Relaxed structures from a DFT study of (CH3)3CN adsorbed on Mo(321)

They can include metastable forms and reference structures, such as a clean host or a free molecule. Learned potentials proposed many of the starting structures, and made any amorphous part.

A slab (C4H9Mo66N), relaxed in rev-vdW-DF2 with the first 30 atoms held:
80
Lattice="9.9571 0 0 -1.9914 11.1768 0 0 0 25" pbc="T T F"
Mo 0 0 6
Mo 7.966 1.863 6
Mo 5.974 3.726 6
Mo 3.983 5.588 6
Mo 1.991 7.451 6
Mo 0 9.314 6
Mo 2.987 0.532 6.841
Mo 0.996 2.395 6.841
Mo 8.961 4.258 6.841
Mo 6.97 6.121 6.841
Mo 4.978 7.983 6.841
Mo 2.987 9.846 6.841
Mo 5.974 1.065 7.683
Mo 3.983 2.927 7.683
Mo 1.991 4.79 7.683
Mo 0 6.653 7.683
Mo 7.966 8.516 7.683
Mo 5.974 10.379 7.683
Mo 8.961 1.597 8.525
Mo 6.97 3.46 8.525
Mo 4.978 5.322 8.525
Mo 2.987 7.185 8.525
Mo 0.996 9.048 8.525
Mo -0.996 10.911 8.525
Mo 3.983 0.266 9.366
Mo 1.991 2.129 9.366
Mo 0 3.992 9.366
Mo 7.966 5.854 9.366
Mo 5.974 7.717 9.366
Mo 3.983 9.58 9.366
Mo 6.992 0.794 10.216
Mo 4.997 2.652 10.216
Mo 3.008 4.512 10.223
Mo 1.02 6.369 10.225
Mo -0.974 8.24 10.21
Mo 6.99 10.106 10.214
Mo 0.031 1.308 11.074
Mo 7.998 3.161 11.055
Mo 6.01 5.028 11.074
Mo 4.021 6.892 11.068
Mo 2.031 8.752 11.069
Mo 0.042 10.623 11.061
Mo 3.037 1.842 11.901
Mo 1.018 3.701 11.925
Mo -0.986 5.565 11.903
Mo 7.008 7.436 11.898
Mo 5.012 9.29 11.898
Mo 3.034 11.154 11.91
Mo 8.006 0.532 12.78
Mo 6.02 2.386 12.77
Mo 4.033 4.241 12.775
Mo 2.009 6.082 12.793
Mo 0.042 7.981 12.757
Mo 7.989 9.824 12.764
Mo 1 1.002 13.469
Mo 6.958 4.816 13.473
Mo 4.94 6.69 13.485
Mo 2.954 8.522 13.482
Mo 0.983 10.389 13.485
Mo 8.941 2.939 13.559
Mo 3.947 1.599 14.224
Mo 1.935 3.349 14.237
Mo 7.958 7.194 14.227
Mo 5.938 9.029 14.215
Mo 3.985 10.879 14.216
Mo -0.093 5.412 14.262
N 0.137 3.629 15.283
H 9.212 1.22 16.269
H 7.66 3.224 16.477
H 1.001 1.4 16.593
C -0.127 3.268 16.705
C -0.003 1.749 16.89
H 8.305 4.81 16.973
C 8.419 3.721 17.104
H 1.938 3.668 17.295
H 0.855 5.079 17.432
C 0.919 3.988 17.57
H -0.167 1.47 17.942
H 8.219 3.476 18.158
H 0.766 3.763 18.637

A slab (C4H9Mo66N), relaxed in rev-vdW-DF2 with the first 30 atoms held:
80
Lattice="9.9571 0 0 -1.9914 11.1768 0 0 0 25" pbc="T T F"
Mo 0 0 6
Mo 7.966 1.863 6
Mo 5.974 3.726 6
Mo 3.983 5.588 6
Mo 1.991 7.451 6
Mo 0 9.314 6
Mo 2.987 0.532 6.841
Mo 0.996 2.395 6.841
Mo 8.961 4.258 6.841
Mo 6.97 6.121 6.841
Mo 4.978 7.983 6.841
Mo 2.987 9.846 6.841
Mo 5.974 1.065 7.683
Mo 3.983 2.927 7.683
Mo 1.991 4.79 7.683
Mo 0 6.653 7.683
Mo 7.966 8.516 7.683
Mo 5.974 10.379 7.683
Mo 8.961 1.597 8.525
Mo 6.97 3.46 8.525
Mo 4.978 5.322 8.525
Mo 2.987 7.185 8.525
Mo 0.996 9.048 8.525
Mo -0.996 10.911 8.525
Mo 3.983 0.266 9.366
Mo 1.991 2.129 9.366
Mo 0 3.992 9.366
Mo 7.966 5.854 9.366
Mo 5.974 7.717 9.366
Mo 3.983 9.58 9.366
Mo 6.991 0.786 10.223
Mo 5.002 2.643 10.225
Mo 3.009 4.515 10.21
Mo 1.016 6.38 10.214
Mo -0.974 8.245 10.216
Mo 6.989 10.104 10.217
Mo 0.035 1.303 11.073
Mo 8.003 3.166 11.068
Mo 6.014 5.026 11.069
Mo 4.025 6.897 11.061
Mo 2.023 8.759 11.075
Mo 0.034 10.612 11.057
Mo 2.996 1.84 11.903
Mo 1.034 3.711 11.899
Mo -0.962 5.564 11.898
Mo 7.017 7.428 11.91
Mo 5.029 9.293 11.899
Mo 3.009 11.151 11.926
Mo 8.013 0.515 12.775
Mo 5.992 2.356 12.793
Mo 4.024 4.256 12.758
Mo 2.014 6.098 12.765
Mo 0.039 7.982 12.783
Mo 8.009 9.837 12.768
Mo 0.982 1.092 13.472
Mo 8.923 2.965 13.486
Mo 6.937 4.796 13.482
Mo 4.965 6.663 13.485
Mo 2.991 8.454 13.467
Mo 0.974 10.388 13.559
Mo 1.982 3.468 14.229
Mo -0.035 5.303 14.216
Mo 7.967 7.152 14.216
Mo 5.94 9.051 14.222
Mo 3.924 10.802 14.239
Mo 3.885 1.685 14.264
N 2.136 11.086 15.288
H -0.127 9.868 16.249
H 2.073 8.581 16.373
H 1.82 0.423 16.672
C 1.831 10.724 16.7
H 3.563 9.406 16.915
C 0.313 10.637 16.906
C 2.467 9.369 17.038
H 3.965 1.624 17.356
H 5.501 0.722 17.457
C 4.412 0.645 17.599
H 0.08 10.372 17.949
H 2.247 9.083 18.078
H 4.21 0.431 18.659

A slab (C4H9Mo66N), relaxed in rev-vdW-DF2 with the first 30 atoms held:
80
Lattice="9.9571 0 0 -1.9914 11.1768 0 0 0 25" pbc="T T F"
Mo 0 0 6
Mo 7.966 1.863 6
Mo 5.974 3.726 6
Mo 3.983 5.588 6
Mo 1.991 7.451 6
Mo 0 9.314 6
Mo 2.987 0.532 6.841
Mo 0.996 2.395 6.841
Mo 8.961 4.258 6.841
Mo 6.97 6.121 6.841
Mo 4.978 7.983 6.841
Mo 2.987 9.846 6.841
Mo 5.974 1.065 7.683
Mo 3.983 2.927 7.683
Mo 1.991 4.79 7.683
Mo 0 6.653 7.683
Mo 7.966 8.516 7.683
Mo 5.974 10.379 7.683
Mo 8.961 1.597 8.525
Mo 6.97 3.46 8.525
Mo 4.978 5.322 8.525
Mo 2.987 7.185 8.525
Mo 0.996 9.048 8.525
Mo -0.996 10.911 8.525
Mo 3.983 0.266 9.366
Mo 1.991 2.129 9.366
Mo 0 3.992 9.366
Mo 7.966 5.854 9.366
Mo 5.974 7.717 9.366
Mo 3.983 9.58 9.366
Mo 6.988 0.794 10.208
Mo 4.999 2.653 10.208
Mo 2.995 4.524 10.226
Mo 1.019 6.371 10.207
Mo -0.973 8.239 10.224
Mo 6.995 10.109 10.206
Mo 0.042 1.305 11.065
Mo 8.004 3.172 11.067
Mo 6.014 5.038 11.073
Mo 4.017 6.89 11.095
Mo 2.029 8.743 11.078
Mo 0.043 10.617 11.065
Mo 3.021 1.827 11.899
Mo 1.039 3.701 11.906
Mo -0.944 5.569 11.9
Mo 7.023 7.434 11.88
Mo 5.021 9.281 11.91
Mo 3.031 11.164 11.888
Mo 4.019 4.174 12.747
Mo 8.007 0.514 12.754
Mo 6.013 2.378 12.771
Mo 0.033 7.974 12.758
Mo 7.993 9.831 12.773
Mo 2.021 6.107 12.872
Mo 0.968 1.097 13.492
Mo 8.938 2.936 13.481
Mo 6.921 4.818 13.488
Mo 4.917 6.625 13.549
Mo 0.978 10.386 13.482
Mo 2.983 8.611 13.553
Mo 3.972 1.538 14.228
Mo 2.023 3.39 14.245
Mo -0.1 5.268 14.219
Mo 7.898 7.17 14.197
Mo 5.989 9.035 14.212
Mo 3.981 10.924 14.221
N 3.108 6.816 14.599
H 3.699 4.531 15.886
H 1.852 4.665 16.02
H 0.736 6.844 15.977
C 2.912 6.569 16.057
H 1.635 8.318 16.349
C 2.853 5.063 16.36
C 1.617 7.232 16.534
H 5.038 6.676 16.556
H 4.179 8.242 16.636
C 4.093 7.163 16.846
H 2.877 4.86 17.441
H 1.453 7.047 17.607
H 3.945 7.028 17.928

A slab (C4H9Mo66N), relaxed in rev-vdW-DF2 with the first 30 atoms held:
80
Lattice="9.9571 0 0 -1.9914 11.1768 0 0 0 25" pbc="T T F"
Mo 0 0 6
Mo 7.966 1.863 6
Mo 5.974 3.726 6
Mo 3.983 5.588 6
Mo 1.991 7.451 6
Mo 0 9.314 6
Mo 2.987 0.532 6.841
Mo 0.996 2.395 6.841
Mo 8.961 4.258 6.841
Mo 6.97 6.121 6.841
Mo 4.978 7.983 6.841
Mo 2.987 9.846 6.841
Mo 5.974 1.065 7.683
Mo 3.983 2.927 7.683
Mo 1.991 4.79 7.683
Mo 0 6.653 7.683
Mo 7.966 8.516 7.683
Mo 5.974 10.379 7.683
Mo 8.961 1.597 8.525
Mo 6.97 3.46 8.525
Mo 4.978 5.322 8.525
Mo 2.987 7.185 8.525
Mo 0.996 9.048 8.525
Mo -0.996 10.911 8.525
Mo 3.983 0.266 9.366
Mo 1.991 2.129 9.366
Mo 0 3.992 9.366
Mo 7.966 5.854 9.366
Mo 5.974 7.717 9.366
Mo 3.983 9.58 9.366
Mo 6.992 0.789 10.21
Mo 4.999 2.654 10.214
Mo 3.009 4.519 10.216
Mo 1.014 6.378 10.216
Mo -0.975 8.237 10.223
Mo 6.994 10.094 10.225
Mo 0.04 1.3 11.069
Mo 8.008 3.172 11.061
Mo 6.005 5.033 11.074
Mo 4.015 6.886 11.055
Mo 2.027 8.754 11.074
Mo 0.038 10.617 11.068
Mo 3.021 1.839 11.898
Mo 1.043 3.703 11.91
Mo -0.946 5.567 11.901
Mo 6.993 7.426 11.924
Mo 4.988 9.29 11.903
Mo 3.025 11.162 11.898
Mo 8.008 0.529 12.758
Mo 5.997 2.372 12.764
Mo 4.023 4.257 12.78
Mo 2.037 6.112 12.77
Mo 0.05 7.967 12.774
Mo 7.983 9.808 12.793
Mo 0.963 1.07 13.482
Mo 8.948 2.938 13.485
Mo 6.975 4.727 13.469
Mo 2.975 8.542 13.473
Mo 0.958 10.415 13.485
Mo 4.958 6.665 13.559
Mo 3.947 1.577 14.215
Mo 1.994 3.427 14.216
Mo -0.035 5.324 14.225
Mo 7.91 7.074 14.236
Mo 3.976 10.919 14.227
Mo 5.882 9.135 14.263
N 6.112 7.348 15.282
H 5.154 4.959 16.252
H 6.912 5.073 16.547
H 3.681 7.011 16.505
C 5.854 6.978 16.702
C 5.925 5.454 16.865
H 4.386 8.568 17.007
C 4.465 7.475 17.125
H 7.939 7.299 17.267
H 6.907 8.743 17.443
C 6.936 7.649 17.564
H 5.77 5.167 17.917
H 4.272 7.225 18.18
H 6.791 7.41 18.628
